Relaxed structures from a DFT study of N on O's site next to N on O's site in ZnO (P63mc)

They can include metastable forms and reference structures, such as a clean host or a free molecule. Learned potentials proposed many of the starting structures, and made any amorphous part.

A periodic cell (N2O148Zn150, charge +2), relaxed in DD-r2SCAN (23.1% exact exchange):
300
Lattice="16.1289 0 0 -8.0644 13.968 0 0 0 15.5288" pbc="T T T"
Zn 1.613 4.674 0.019
Zn -4.814 10.191 -0.001
Zn -3.237 13.024 0.026
Zn 6.464 13.026 0.029
Zn -0.437 2.11 0.21
Zn 3.745 2.158 0.229
Zn -6.454 12.536 0.593
O 0.005 1.829 2.043
O 3.203 1.82 2.011
O 6.427 1.85 1.963
O 9.674 1.858 1.965
O 12.917 1.851 1.966
O -1.596 4.631 1.965
O 1.609 4.634 1.982
O 4.811 4.623 1.957
O 8.057 4.649 1.96
O 11.292 4.649 1.961
O -3.23 7.448 1.966
O -0.003 7.44 1.96
O 3.226 7.439 1.96
O 6.451 7.446 1.964
O 9.675 7.446 1.964
O -1.619 10.237 1.963
O 1.611 10.238 1.965
O 4.842 10.237 1.963
O -4.853 10.27 1.978
O 8.075 10.273 1.974
O -3.262 13.026 1.999
O -0.011 13.033 1.962
O 3.232 13.033 1.963
O 6.483 13.028 2.001
Zn 1.603 0.792 2.572
Zn 8.066 0.923 2.589
Zn 11.282 0.923 2.59
Zn 6.451 3.722 2.586
Zn 9.675 3.723 2.585
Zn 12.898 3.721 2.588
Zn -1.616 6.514 2.585
Zn 1.611 6.523 2.583
Zn 4.837 6.511 2.582
Zn 8.063 6.511 2.587
Zn 11.288 6.511 2.588
Zn -3.227 9.31 2.589
Zn -0.001 9.306 2.583
Zn 3.224 9.306 2.583
Zn 6.45 9.31 2.586
Zn 9.674 9.295 2.592
Zn -4.88 12.12 2.626
Zn -1.612 12.091 2.586
Zn 1.611 12.102 2.581
Zn 4.834 12.091 2.587
Zn 8.099 12.122 2.628
Zn 4.866 0.896 2.663
Zn 14.478 0.902 2.665
Zn 0.008 3.736 2.66
Zn 3.204 3.733 2.659
O 1.612 0.893 4.528
O 6.449 3.719 4.548
O 1.612 6.513 4.548
O 4.836 6.508 4.546
O -0.003 9.307 4.55
O 3.226 9.306 4.55
O 6.452 9.31 4.55
O 1.611 12.103 4.549
O 4.831 0.926 4.605
O 8.059 0.926 4.552
O 11.291 0.926 4.554
O 14.517 0.925 4.61
O 0.002 3.708 4.606
O 3.22 3.704 4.602
O 9.675 3.72 4.551
O 12.901 3.719 4.552
O -1.614 6.51 4.55
O 8.062 6.514 4.553
O 11.289 6.515 4.554
O -3.229 9.311 4.552
O 9.675 9.305 4.553
O -4.86 12.109 4.565
O -1.616 12.098 4.55
O 4.838 12.098 4.552
O 8.082 12.109 4.567
Zn 0.012 1.843 5.209
Zn 3.208 1.841 5.213
Zn 6.464 1.867 5.188
Zn 9.675 1.858 5.172
Zn 12.886 1.867 5.191
Zn -1.629 4.657 5.185
Zn 1.61 4.671 5.195
Zn 4.851 4.656 5.181
Zn 8.066 4.653 5.173
Zn 11.286 4.653 5.174
Zn -3.227 7.445 5.173
Zn -0.002 7.448 5.171
Zn 3.226 7.447 5.17
Zn 6.449 7.445 5.171
Zn 9.676 7.44 5.179
Zn -4.842 10.223 5.176
Zn -1.611 10.235 5.177
Zn 1.612 10.239 5.167
Zn 4.834 10.234 5.176
Zn 8.064 10.223 5.177
Zn -3.217 13.014 5.184
Zn 0 13.029 5.174
Zn 3.222 13.029 5.174
Zn 6.438 13.015 5.186
Zn -6.453 13.029 5.251
O 9.677 1.861 7.14
O -1.624 4.658 7.149
O 4.85 4.659 7.144
O 8.065 4.655 7.141
O 11.288 4.655 7.142
O -3.229 7.449 7.141
O -0.003 7.448 7.139
O 3.227 7.448 7.138
O 6.453 7.449 7.139
O 9.677 7.45 7.147
O -4.843 10.232 7.14
O -1.617 10.241 7.145
O 1.612 10.241 7.136
O 4.841 10.24 7.144
O 8.067 10.232 7.14
O -3.221 13.022 7.142
O -0.003 13.033 7.142
O 3.226 13.033 7.142
O 6.445 13.024 7.146
O 0.014 1.848 7.191
O 3.212 1.849 7.195
O 6.459 1.866 7.15
O 12.896 1.865 7.154
O 1.611 4.666 7.153
O -6.452 13.042 7.213
Zn 4.864 0.912 7.741
Zn 14.493 0.914 7.746
Zn -0.007 3.744 7.742
Zn 3.231 3.749 7.735
Zn 1.611 0.929 7.84
Zn 8.072 0.924 7.762
Zn 11.282 0.924 7.762
Zn 6.46 3.727 7.769
Zn 9.677 3.723 7.757
Zn 12.893 3.727 7.771
Zn -1.616 6.525 7.761
Zn 1.612 6.535 7.766
Zn 4.841 6.526 7.759
Zn 8.064 6.516 7.758
Zn 11.289 6.516 7.759
Zn -3.225 9.306 7.765
Zn 0 9.312 7.755
Zn 3.224 9.312 7.754
Zn 6.45 9.307 7.765
Zn 9.676 9.305 7.777
Zn -4.814 12.08 7.758
Zn -1.604 12.096 7.773
Zn 1.612 12.1 7.756
Zn 4.827 12.096 7.772
Zn 8.038 12.08 7.757
O 4.882 0.905 9.716
O 8.075 0.923 9.732
O 11.284 0.923 9.732
O 14.482 0.907 9.723
O 6.452 3.724 9.74
O 9.678 3.726 9.729
O 12.904 3.723 9.742
O -0.006 3.764 9.718
O 3.234 3.776 9.709
O -1.615 6.53 9.732
O 1.612 6.532 9.734
O 4.842 6.534 9.73
O 8.067 6.518 9.731
O 11.288 6.518 9.732
O -3.226 9.312 9.737
O -0.001 9.316 9.726
O 3.225 9.316 9.725
O 6.451 9.314 9.737
O -4.804 12.079 9.724
O -1.614 12.105 9.744
O 1.612 12.103 9.727
O 4.838 12.104 9.742
O 8.029 12.079 9.723
O 9.677 9.321 9.751
O 1.615 0.935 9.882
Zn 3.346 1.934 10.229
Zn -0.113 1.926 10.259
Zn 6.483 1.863 10.349
Zn 9.68 1.865 10.341
Zn 1.613 4.679 10.345
Zn 4.859 4.685 10.349
Zn 8.071 4.659 10.347
Zn 11.286 4.658 10.348
Zn 9.678 7.448 10.347
Zn -3.231 7.45 10.344
Zn -0.002 7.461 10.345
Zn 3.226 7.461 10.344
Zn 6.458 7.453 10.343
Zn -1.609 10.24 10.349
Zn 1.612 10.243 10.341
Zn 4.834 10.24 10.348
Zn -6.453 12.905 10.254
Zn 0.005 13.029 10.347
Zn 3.22 13.029 10.348
Zn 12.876 1.862 10.35
Zn -1.631 4.681 10.351
Zn -4.829 10.223 10.379
Zn 8.055 10.224 10.379
Zn -3.217 13.023 10.379
Zn 6.441 13.022 10.376
Zn 1.631 0.944 12.096
O 3.283 1.906 12.235
O -0.025 1.882 12.276
O 6.462 1.864 12.324
O 9.682 1.865 12.312
O 12.906 1.861 12.325
O -1.615 4.661 12.326
O 1.613 4.653 12.324
O 4.85 4.671 12.325
O 8.068 4.658 12.322
O 11.292 4.656 12.322
O -3.232 7.455 12.317
O 0.001 7.453 12.318
O 3.223 7.454 12.317
O 6.461 7.46 12.315
O 9.679 7.455 12.322
O -1.615 10.25 12.322
O 1.612 10.244 12.312
O 4.839 10.249 12.321
O -6.453 13.003 12.252
O -0.008 13.029 12.322
O 3.233 13.03 12.322
O -4.842 10.261 12.355
O 8.07 10.265 12.356
O -3.261 13.039 12.362
O 6.481 13.034 12.356
Zn 4.854 0.94 12.925
Zn 8.081 0.923 12.917
Zn 11.285 0.923 12.92
Zn 14.511 0.931 12.931
Zn -0.004 3.738 12.924
Zn 3.237 3.747 12.912
Zn 6.46 3.73 12.93
Zn 9.68 3.724 12.93
Zn 12.9 3.726 12.933
Zn -1.616 6.534 12.922
Zn 1.612 6.528 12.931
Zn 4.844 6.543 12.918
Zn 8.067 6.521 12.93
Zn 11.29 6.519 12.931
Zn -3.22 9.313 12.929
Zn 0.001 9.318 12.928
Zn 3.222 9.319 12.928
Zn 6.447 9.318 12.928
Zn 9.677 9.306 12.945
Zn -1.621 12.106 12.941
Zn 1.613 12.102 12.93
Zn 4.844 12.105 12.942
Zn -4.87 12.109 12.999
Zn 8.093 12.117 12.996
N 2.167 0.634 14.396
O 4.903 0.932 14.919
O 8.102 0.907 14.891
O 11.269 0.909 14.893
O 14.469 0.926 14.917
O 6.441 3.719 14.915
O 9.677 3.72 14.905
O 12.911 3.719 14.915
O -0.016 3.756 14.912
O 3.244 3.755 14.904
O -1.615 6.55 14.896
O 1.614 6.512 14.907
O 8.061 6.518 14.904
O 11.292 6.517 14.905
O 4.842 6.561 14.893
O -3.215 9.312 14.904
O 0.002 9.317 14.901
O 3.223 9.319 14.9
O 6.444 9.321 14.904
O 9.676 9.311 14.925
O -1.637 12.112 14.918
O 1.614 12.098 14.903
O 4.865 12.112 14.919
N 1.344 0.981 15.016
O -4.908 12.112 15.004
O 8.141 12.134 14.995
Zn 6.563 1.86 15.525
Zn 9.686 1.862 15.525
Zn 12.818 1.859 15.526
Zn -1.654 4.729 15.525
Zn 4.884 4.746 15.518
Zn 8.072 4.66 15.52
Zn 11.284 4.658 15.521
Zn 9.677 7.436 15.524
Zn -3.233 7.455 15.526
Zn 0.006 7.463 15.52
Zn 3.217 7.467 15.52
Zn 6.462 7.464 15.524
Zn -1.602 10.242 15.523
Zn 1.612 10.242 15.525
Zn 4.827 10.244 15.524
Zn 8.042 10.205 15.522
Zn 0.003 13.016 15.521
Zn 3.226 13.019 15.521

A periodic cell (N2O148Zn150, charge -1, net moment 1 μB), relaxed in DD-r2SCAN (23.1% exact exchange):
300
Lattice="16.1289 0 0 -8.0644 13.968 0 0 0 15.5288" pbc="T T T"
Zn 0 1.864 0.001
Zn 3.225 1.864 -0.001
Zn 12.901 1.863 -0.001
Zn 11.29 4.657 -0.001
Zn 9.676 7.449 -0.001
Zn -4.839 10.244 0.001
Zn -6.453 13.037 0.004
Zn -3.226 13.037 -0.002
O -0.007 7.447 1.942
O 3.221 7.44 1.929
O 1.601 10.245 1.929
O 4.831 10.239 1.921
O -0.006 1.857 1.972
O 3.221 1.859 1.969
O 6.448 1.861 1.968
O 9.676 1.861 1.968
O 12.899 1.861 1.97
O 1.608 4.649 1.954
O -1.617 4.654 1.966
O 4.836 4.653 1.958
O 8.062 4.657 1.968
O 11.288 4.656 1.97
O -3.23 7.448 1.966
O 9.673 7.449 1.97
O 6.448 7.451 1.95
O -4.847 10.242 1.972
O -1.622 10.244 1.954
O 8.055 10.241 1.964
O -6.459 13.033 1.975
O -3.232 13.036 1.969
O -0.005 13.037 1.958
O 3.224 13.034 1.951
O 6.444 13.031 1.964
Zn 3.22 9.31 2.537
Zn 1.608 0.928 2.59
Zn 4.836 0.93 2.587
Zn 8.063 0.928 2.584
Zn 11.288 0.921 2.585
Zn 14.509 0.92 2.589
Zn -0.003 3.722 2.583
Zn 3.222 3.726 2.579
Zn 6.448 3.726 2.583
Zn 9.674 3.724 2.587
Zn 12.9 3.722 2.587
Zn -1.613 6.519 2.579
Zn 1.609 6.518 2.559
Zn 4.835 6.522 2.567
Zn 8.053 6.523 2.585
Zn 11.285 6.519 2.587
Zn -3.231 9.312 2.582
Zn -0.003 9.31 2.559
Zn 6.43 9.315 2.579
Zn 9.663 9.313 2.589
Zn -4.845 12.104 2.59
Zn -1.614 12.103 2.579
Zn 1.613 12.101 2.567
Zn 4.83 12.087 2.579
Zn 8.052 12.099 2.592
O 3.221 3.721 4.549
O -1.622 6.514 4.549
O 1.593 6.504 4.524
O 4.837 6.516 4.534
O -0.023 9.303 4.524
O 3.19 9.292 4.491
O 6.419 9.315 4.54
O -1.619 12.105 4.549
O 1.609 12.107 4.534
O 4.824 12.077 4.54
O 1.607 0.925 4.559
O 4.834 0.929 4.556
O 8.06 0.93 4.553
O 11.286 0.922 4.553
O 14.506 0.915 4.558
O -0.009 3.715 4.552
O 6.448 3.723 4.552
O 9.672 3.723 4.556
O 12.897 3.72 4.557
O 8.054 6.521 4.553
O 11.282 6.517 4.557
O -3.24 9.311 4.552
O 9.658 9.312 4.558
O -4.848 12.104 4.559
O 8.049 12.098 4.56
Zn 3.211 7.443 5.138
Zn 1.599 10.235 5.138
Zn -0.013 1.851 5.174
Zn 3.219 1.861 5.173
Zn 6.449 1.862 5.173
Zn 9.677 1.856 5.173
Zn 12.897 1.854 5.176
Zn -1.617 4.653 5.172
Zn 1.605 4.653 5.166
Zn 4.834 4.662 5.168
Zn 8.058 4.66 5.173
Zn 11.285 4.654 5.175
Zn -3.231 7.449 5.172
Zn -0.003 7.449 5.163
Zn 9.666 7.45 5.176
Zn 6.438 7.463 5.185
Zn -4.856 10.239 5.174
Zn -1.621 10.24 5.166
Zn 4.775 10.207 5.237
Zn 8.027 10.231 5.188
Zn -6.469 13.027 5.179
Zn -3.231 13.033 5.173
Zn 0.001 13.031 5.168
Zn 3.23 13.019 5.185
Zn 6.421 13.012 5.188
O -0.004 1.862 7.143
O 3.221 1.859 7.143
O 6.449 1.861 7.142
O 9.673 1.868 7.142
O 12.9 1.871 7.146
O 1.604 4.642 7.134
O -1.616 4.657 7.142
O 4.836 4.652 7.135
O 8.066 4.65 7.142
O 11.29 4.657 7.145
O -3.228 7.448 7.142
O -0.01 7.445 7.132
O 3.197 7.404 7.089
O 6.468 7.429 7.146
O 9.683 7.444 7.145
O -4.842 10.241 7.143
O -1.63 10.244 7.134
O 1.559 10.242 7.089
O -6.462 13.032 7.148
O -3.232 13.036 7.143
O -0.006 13.038 7.135
O 3.216 13.062 7.146
N 4.819 10.233 7.197
O 8.073 10.231 7.152
O 6.445 13.051 7.152
Zn 4.828 6.537 7.742
Zn 3.201 9.299 7.739
Zn 1.623 12.089 7.742
Zn 1.606 0.926 7.759
Zn 4.836 0.93 7.758
Zn 8.065 0.927 7.757
Zn 11.287 0.935 7.767
Zn 14.509 0.93 7.766
Zn -0.004 3.721 7.761
Zn 3.224 3.727 7.754
Zn 6.447 3.729 7.757
Zn 9.676 3.725 7.763
Zn 12.902 3.727 7.765
Zn -1.614 6.519 7.761
Zn 1.605 6.51 7.756
Zn 8.066 6.515 7.767
Zn 11.291 6.518 7.765
Zn -3.232 9.312 7.761
Zn -0.012 9.311 7.756
Zn 6.409 9.323 7.789
Zn 9.671 9.308 7.766
Zn -4.847 12.103 7.759
Zn -1.612 12.104 7.754
Zn 4.826 12.064 7.789
Zn 8.041 12.093 7.761
O 1.616 0.935 9.732
O 4.839 0.932 9.731
O 8.061 0.943 9.729
O 11.291 0.951 9.738
O 14.527 0.955 9.738
O 0.003 3.729 9.731
O 3.228 3.716 9.726
O 6.459 3.717 9.729
O 9.682 3.728 9.735
O 12.908 3.734 9.736
O -1.603 6.525 9.732
O 1.618 6.501 9.724
O 4.867 6.482 9.713
O 8.081 6.51 9.738
O 11.299 6.52 9.736
O -3.222 9.314 9.732
O -0.013 9.326 9.724
N 3.258 9.331 9.691
O 9.703 9.311 9.737
O -4.835 12.108 9.732
O -1.62 12.113 9.727
O 1.595 12.15 9.713
O 8.081 12.116 9.736
O 6.515 9.307 9.774
O 4.865 12.165 9.774
Zn 3.227 1.861 10.348
Zn 6.45 1.862 10.349
Zn 9.676 1.865 10.349
Zn 4.842 4.645 10.342
Zn -1.605 4.664 10.347
Zn 1.621 4.657 10.345
Zn 8.065 4.654 10.349
Zn -3.216 7.453 10.347
Zn 0.026 7.465 10.33
Zn 3.262 7.487 10.276
Zn 6.453 7.45 10.337
Zn 4.84 10.245 10.309
Zn -1.609 10.251 10.345
Zn 1.663 10.257 10.275
Zn -3.227 13.04 10.348
Zn -0.008 13.046 10.342
Zn 3.226 13.039 10.337
Zn 0.009 1.872 10.352
Zn 12.907 1.867 10.35
Zn 11.293 4.658 10.351
Zn 9.682 7.452 10.35
Zn -4.827 10.247 10.353
Zn 8.093 10.254 10.357
Zn -6.444 13.042 10.35
Zn 6.474 13.057 10.357
O 0.007 1.87 12.325
O 3.228 1.862 12.321
O 6.451 1.863 12.322
O 9.676 1.868 12.322
O 12.907 1.87 12.325
O 4.842 4.648 12.317
O -1.611 4.659 12.32
O 1.616 4.653 12.318
O 8.068 4.653 12.322
O 11.293 4.658 12.324
O 3.234 7.443 12.284
O 6.461 7.442 12.318
O -3.223 7.451 12.32
O 0.003 7.452 12.307
O 9.685 7.45 12.325
O -4.829 10.247 12.326
O -1.615 10.249 12.318
O 1.61 10.255 12.284
O 4.869 10.262 12.325
O 8.091 10.253 12.333
O -6.442 13.043 12.324
O -3.226 13.04 12.321
O -0.006 13.045 12.317
O 3.224 13.05 12.318
O 6.473 13.056 12.333
Zn 1.615 0.934 12.941
Zn 4.84 0.933 12.938
Zn 8.066 0.934 12.936
Zn 11.292 0.936 12.933
Zn 14.521 0.943 12.943
Zn 0.003 3.732 12.937
Zn 3.229 3.726 12.933
Zn 6.454 3.726 12.936
Zn 9.68 3.727 12.939
Zn 12.907 3.73 12.938
Zn -1.604 6.524 12.927
Zn 1.627 6.527 12.904
Zn 4.839 6.522 12.911
Zn 8.069 6.519 12.933
Zn 11.296 6.52 12.938
Zn -3.219 9.313 12.937
Zn 0.014 9.321 12.904
Zn 3.24 9.321 12.864
Zn 6.465 9.314 12.909
Zn 9.689 9.311 12.943
Zn -4.836 12.107 12.941
Zn -1.611 12.109 12.933
Zn 1.615 12.105 12.911
Zn 4.847 12.118 12.909
Zn 8.072 12.111 12.943
O 1.613 0.931 14.914
O 4.838 0.932 14.911
O 8.064 0.934 14.908
O 11.289 0.937 14.906
O 14.516 0.936 14.915
O -0.002 3.725 14.909
O 3.226 3.722 14.905
O 6.453 3.724 14.908
O 9.678 3.726 14.912
O 12.902 3.727 14.911
O -1.616 6.518 14.9
O 1.612 6.516 14.883
O 4.841 6.515 14.888
O 8.069 6.516 14.906
O 11.291 6.518 14.911
O -3.228 9.312 14.909
O -0.003 9.313 14.883
O 3.224 9.312 14.858
O 6.46 9.309 14.89
O 9.681 9.311 14.915
O -4.839 12.107 14.914
O -1.615 12.109 14.905
O 1.611 12.111 14.888
O 4.84 12.115 14.891
O 8.067 12.108 14.915
Zn 6.451 1.863 15.526
Zn 9.678 1.862 15.526
Zn -1.613 4.659 15.524
Zn 1.614 4.661 15.512
Zn 4.838 4.66 15.516
Zn 8.064 4.658 15.526
Zn -3.225 7.45 15.524
Zn 0.003 7.453 15.499
Zn 3.227 7.456 15.485
Zn 6.45 7.453 15.508
Zn -1.609 10.243 15.512
Zn 1.618 10.243 15.485
Zn 4.837 10.243 15.476
Zn 8.061 10.242 15.522
Zn 0.003 13.036 15.516
Zn 3.227 13.035 15.508
Zn 6.448 13.036 15.522

A periodic cell (N2O148Zn150, charge -2), relaxed in DD-r2SCAN (23.1% exact exchange):
300
Lattice="16.1289 0 0 -8.0644 13.968 0 0 0 15.5288" pbc="T T T"
Zn 6.458 1.867 0
Zn 9.675 1.865 0.004
Zn 12.886 1.871 0.004
Zn -1.628 4.66 0.003
Zn 8.065 4.654 0.004
Zn 11.283 4.652 0.005
Zn -3.23 7.435 0.003
Zn 9.676 7.431 0.004
O -0.044 1.893 2.001
O 3.254 1.888 1.988
O 6.475 1.876 1.977
O 9.678 1.866 1.977
O 12.881 1.869 1.979
O -1.628 4.667 1.978
O 1.611 4.668 1.964
O 4.85 4.672 1.974
O 8.068 4.656 1.977
O 11.284 4.653 1.979
O -3.225 7.432 1.978
O 6.451 7.448 1.973
O 9.671 7.428 1.979
O 0.001 7.451 1.969
O 3.227 7.454 1.971
O -4.835 10.191 2.001
O -1.604 10.236 1.964
O 1.617 10.243 1.971
O 4.834 10.241 1.968
O 8.056 10.227 1.966
O -6.47 13.027 2.023
O -3.189 13.049 1.989
O 0.019 13.039 1.974
O 3.224 13.038 1.973
O 6.433 13.039 1.966
Zn 1.608 0.941 2.484
Zn -4.833 12.097 2.484
Zn 4.844 0.935 2.558
Zn 8.066 0.928 2.587
Zn 11.284 0.928 2.592
Zn 14.506 0.931 2.573
Zn -0.003 3.738 2.575
Zn 3.228 3.732 2.564
Zn 6.449 3.728 2.587
Zn 9.674 3.724 2.594
Zn 12.901 3.726 2.59
Zn -1.608 6.521 2.59
Zn 1.614 6.52 2.577
Zn 4.838 6.525 2.587
Zn 8.058 6.515 2.592
Zn 11.289 6.517 2.59
Zn -3.217 9.303 2.575
Zn 0.001 9.313 2.577
Zn 3.227 9.313 2.585
Zn 6.45 9.313 2.578
Zn 9.672 9.304 2.573
Zn -1.606 12.104 2.564
Zn 1.618 12.102 2.587
Zn 4.838 12.104 2.578
Zn 8.061 12.104 2.552
O 1.609 0.946 4.509
O 4.852 0.939 4.547
O 3.228 3.745 4.548
O -4.828 12.096 4.509
O -1.594 12.098 4.548
O 8.045 12.095 4.543
O 8.071 0.931 4.562
O 11.284 0.929 4.566
O 14.499 0.93 4.554
O -0.004 3.743 4.556
O 6.455 3.731 4.562
O 9.676 3.724 4.568
O 12.898 3.727 4.565
O -1.61 6.521 4.564
O 1.614 6.527 4.554
O 4.838 6.525 4.562
O 8.06 6.515 4.566
O 11.289 6.513 4.565
O -3.212 9.3 4.556
O 0.008 9.309 4.554
O 3.225 9.312 4.56
O 6.442 9.307 4.554
O 9.668 9.299 4.554
O 1.618 12.103 4.562
O 4.829 12.101 4.554
Zn 0.003 1.862 5.122
Zn 3.221 1.864 5.114
Zn -4.838 10.247 5.122
Zn -6.446 13.041 5.076
Zn -3.228 13.032 5.114
Zn 6.452 1.863 5.164
Zn 9.676 1.862 5.183
Zn 12.9 1.863 5.173
Zn -1.615 4.658 5.174
Zn 1.614 4.66 5.161
Zn 4.838 4.658 5.17
Zn 8.063 4.656 5.183
Zn 11.288 4.655 5.183
Zn -3.226 7.448 5.174
Zn 9.676 7.447 5.173
Zn 0.002 7.451 5.176
Zn 3.225 7.451 5.177
Zn 6.45 7.452 5.179
Zn -1.609 10.242 5.161
Zn 1.613 10.242 5.177
Zn 4.839 10.244 5.174
Zn 8.062 10.243 5.154
Zn 0.001 13.036 5.17
Zn 3.227 13.035 5.179
Zn 6.45 13.035 5.154
O -0.008 1.868 7.103
O 3.229 1.87 7.095
O 6.459 1.867 7.135
O 12.896 1.865 7.144
O -1.618 4.659 7.145
O 1.613 4.663 7.133
O 4.842 4.661 7.142
O -3.226 7.444 7.145
O 9.676 7.443 7.144
O 0.001 7.451 7.148
O 3.225 7.451 7.15
O -4.838 10.234 7.103
O -1.607 10.241 7.133
O 1.614 10.242 7.15
O 4.837 10.243 7.147
O 8.059 10.237 7.126
O -6.454 13.036 7.069
O -3.218 13.036 7.095
O 0.005 13.038 7.142
O 6.444 13.036 7.126
O 9.677 1.863 7.154
O 8.064 4.657 7.154
O 11.288 4.655 7.154
O 6.45 7.451 7.151
O 3.225 13.036 7.151
Zn 1.614 0.927 7.692
Zn 4.832 0.928 7.717
Zn 14.521 0.931 7.738
Zn 0.002 3.72 7.741
Zn 3.224 3.718 7.742
Zn -3.229 9.317 7.741
Zn 9.68 9.317 7.738
Zn -4.842 12.109 7.692
Zn -1.62 12.108 7.742
Zn 8.073 12.111 7.718
Zn 8.059 0.93 7.765
Zn 11.291 0.93 7.77
Zn 6.447 3.722 7.765
Zn 9.676 3.724 7.772
Zn 12.904 3.724 7.767
Zn -1.613 6.519 7.768
Zn 1.612 6.516 7.769
Zn 4.838 6.518 7.769
Zn 8.064 6.521 7.77
Zn 11.29 6.521 7.767
Zn -0.003 9.314 7.769
Zn 3.227 9.313 7.771
Zn 6.456 9.317 7.766
Zn 1.611 12.106 7.769
Zn 4.844 12.107 7.766
O 1.613 0.935 9.652
O 4.839 0.932 9.681
O 8.061 0.93 9.733
O 11.289 0.931 9.738
O 14.513 0.928 9.703
O 0.001 3.73 9.706
O 3.224 3.728 9.707
O 6.449 3.723 9.733
O 9.676 3.725 9.741
O 12.903 3.724 9.735
O -1.613 6.519 9.736
O 1.612 6.518 9.737
O 4.839 6.519 9.738
O 8.064 6.518 9.738
O 11.289 6.519 9.735
O -3.222 9.311 9.706
O -0.001 9.313 9.737
O 3.227 9.313 9.74
O 6.453 9.314 9.734
O 9.673 9.311 9.703
O -4.835 12.104 9.652
O -1.611 12.103 9.707
O 1.613 12.106 9.738
O 4.841 12.107 9.734
O 8.06 12.104 9.682
Zn 3.217 1.849 10.321
Zn 0.014 1.853 10.319
Zn -4.841 10.261 10.319
Zn 8.076 10.259 10.347
Zn -6.442 13.043 10.299
Zn -3.242 13.037 10.321
Zn 6.471 13.039 10.347
Zn 6.432 1.851 10.351
Zn 9.673 1.859 10.358
Zn 12.915 1.857 10.353
Zn 1.613 4.644 10.353
Zn 4.828 4.647 10.355
Zn -1.604 4.65 10.354
Zn 8.058 4.655 10.358
Zn 11.292 4.658 10.358
Zn -0.001 7.449 10.36
Zn 3.225 7.447 10.36
Zn -3.227 7.461 10.354
Zn 6.452 7.454 10.359
Zn 9.678 7.464 10.353
Zn -1.624 10.25 10.353
Zn 1.61 10.244 10.36
Zn 4.844 10.247 10.36
Zn -0.013 13.033 10.355
Zn 3.229 13.036 10.359
O -6.451 13.037 12.223
O -0.013 1.871 12.259
O 3.235 1.864 12.261
O 6.446 1.859 12.313
O 9.674 1.86 12.325
O 12.902 1.861 12.318
O -1.612 4.657 12.318
O 1.613 4.651 12.318
O 4.834 4.656 12.319
O 8.06 4.655 12.325
O 11.288 4.655 12.325
O -3.225 7.451 12.318
O 0.002 7.451 12.327
O 3.224 7.45 12.328
O 6.45 7.454 12.325
O 9.675 7.45 12.318
O -4.839 10.228 12.259
O -1.618 10.247 12.318
O 1.612 10.242 12.328
O 4.841 10.245 12.327
O 8.071 10.25 12.309
O -3.22 13.045 12.261
O -0.003 13.033 12.319
O 3.228 13.034 12.325
O 6.46 13.04 12.309
Zn 8.05 0.928 12.94
Zn 11.295 0.931 12.942
Zn 14.545 0.938 12.946
Zn 0.005 3.694 12.948
Zn 3.22 3.687 12.949
Zn 6.441 3.714 12.94
Zn 9.674 3.723 12.941
Zn 12.909 3.722 12.939
Zn -1.616 6.517 12.942
Zn 1.611 6.505 12.947
Zn 4.838 6.513 12.944
Zn 8.066 6.523 12.942
Zn 11.29 6.526 12.939
Zn -3.251 9.332 12.948
Zn -0.013 9.318 12.947
Zn 3.229 9.314 12.947
Zn 6.47 9.326 12.944
Zn 9.697 9.334 12.946
Zn -1.649 12.12 12.949
Zn 1.607 12.109 12.944
Zn 4.86 12.115 12.944
Zn 8.113 12.134 12.95
Zn 1.612 0.91 13.012
Zn 4.807 0.913 12.952
Zn -4.857 12.116 13.012
O 8.079 0.938 14.909
O 11.276 0.933 14.911
O 14.461 0.949 14.906
N 1.578 0.954 14.921
O 4.886 0.959 14.909
O 6.464 3.735 14.909
O 9.675 3.724 14.912
O 12.886 3.731 14.91
O -0.035 3.766 14.908
O 3.251 3.755 14.908
O -1.615 6.518 14.91
O 1.613 6.517 14.915
O 4.844 6.528 14.913
O 8.059 6.506 14.911
O 11.287 6.501 14.91
O -3.208 9.262 14.908
O -0.001 9.313 14.915
O 3.228 9.314 14.916
O 6.452 9.307 14.912
O 9.665 9.256 14.906
N -4.837 12.064 14.921
O -1.575 12.113 14.908
O 1.624 12.106 14.913
O 4.834 12.109 14.912
O 8.018 12.079 14.899
Zn 0.025 1.846 15.511
Zn 3.175 1.814 15.49
Zn 1.611 4.624 15.509
Zn 4.846 4.656 15.525
Zn -0.004 7.448 15.52
Zn 3.225 7.446 15.523
Zn 6.458 7.455 15.526
Zn 1.609 10.245 15.523
Zn -4.841 10.274 15.511
Zn -1.642 10.258 15.509
Zn 4.851 10.251 15.519
Zn 8.094 10.252 15.511
Zn -3.294 13.018 15.49
Zn 0.003 13.043 15.525
Zn 3.233 13.04 15.526
Zn -6.381 13.078 15.468
Zn 6.474 13.059 15.511
